Relaxed crystal structures

Sr3AsN (Pnma), relaxed in r2SCAN+rVV10:
{"group": "Pnma", "cell": {"a": 7.206, "b": 10.139, "c": 7.125}, "sites": [["N", "4b", 0, 0, 0.5], ["As", "4c", 0.0362, 0.25, 0.9927], ["Sr", "4c", 0.484, 0.25, 0.0637], ["Sr", "8d", 0.2901, 0.0337, 0.7095]]}

Ba3BiN (Pm-3m), relaxed in r2SCAN+rVV10:
{"group": "Pm-3m", "cell": {"a": 5.512}, "sites": [["Ba", "3c", 0, 0.5, 0.5], ["Bi", "1a", 0, 0, 0], ["N", "1b", 0.5, 0.5, 0.5]]}

Ba3AuN (Pm-3m), relaxed in r2SCAN+rVV10:
{"group": "Pm-3m", "cell": {"a": 5.437}, "sites": [["Ba", "3c", 0, 0.5, 0.5], ["Au", "1a", 0, 0, 0], ["N", "1b", 0.5, 0.5, 0.5]]}

Ba3PbN (Pm-3m), relaxed in r2SCAN+rVV10:
{"group": "Pm-3m", "cell": {"a": 5.516}, "sites": [["Ba", "3c", 0, 0.5, 0.5], ["Pb", "1a", 0, 0, 0], ["N", "1b", 0.5, 0.5, 0.5]]}

Ba3NPo (Pm-3m), relaxed in r2SCAN+rVV10:
{"group": "Pm-3m", "cell": {"a": 5.504}, "sites": [["Ba", "3c", 0, 0.5, 0.5], ["Po", "1a", 0, 0, 0], ["N", "1b", 0.5, 0.5, 0.5]]}

Sr3NPo (Pm-3m), relaxed in r2SCAN+rVV10:
{"group": "Pm-3m", "cell": {"a": 5.234}, "sites": [["Sr", "3c", 0, 0.5, 0.5], ["Po", "1a", 0, 0, 0], ["N", "1b", 0.5, 0.5, 0.5]]}

Sr3NTe (Pm-3m), relaxed in r2SCAN+rVV10:
{"group": "Pm-3m", "cell": {"a": 5.17}, "sites": [["Sr", "3c", 0, 0.5, 0.5], ["Te", "1a", 0, 0, 0], ["N", "1b", 0.5, 0.5, 0.5]]}

Ca3NPo (Pm-3m), relaxed in r2SCAN+rVV10:
{"group": "Pm-3m", "cell": {"a": 4.899}, "sites": [["Ca", "3c", 0, 0.5, 0.5], ["Po", "1a", 0, 0, 0], ["N", "1b", 0.5, 0.5, 0.5]]}

Ra3BiN (Pm-3m), relaxed in r2SCAN+rVV10:
{"group": "Pm-3m", "cell": {"a": 5.693}, "sites": [["Ra", "3c", 0, 0.5, 0.5], ["Bi", "1a", 0, 0, 0], ["N", "1b", 0.5, 0.5, 0.5]]}

Ra3SbN (Pm-3m), relaxed in r2SCAN+rVV10:
{"group": "Pm-3m", "cell": {"a": 5.658}, "sites": [["Ra", "3c", 0, 0.5, 0.5], ["Sb", "1a", 0, 0, 0], ["N", "1b", 0.5, 0.5, 0.5]]}
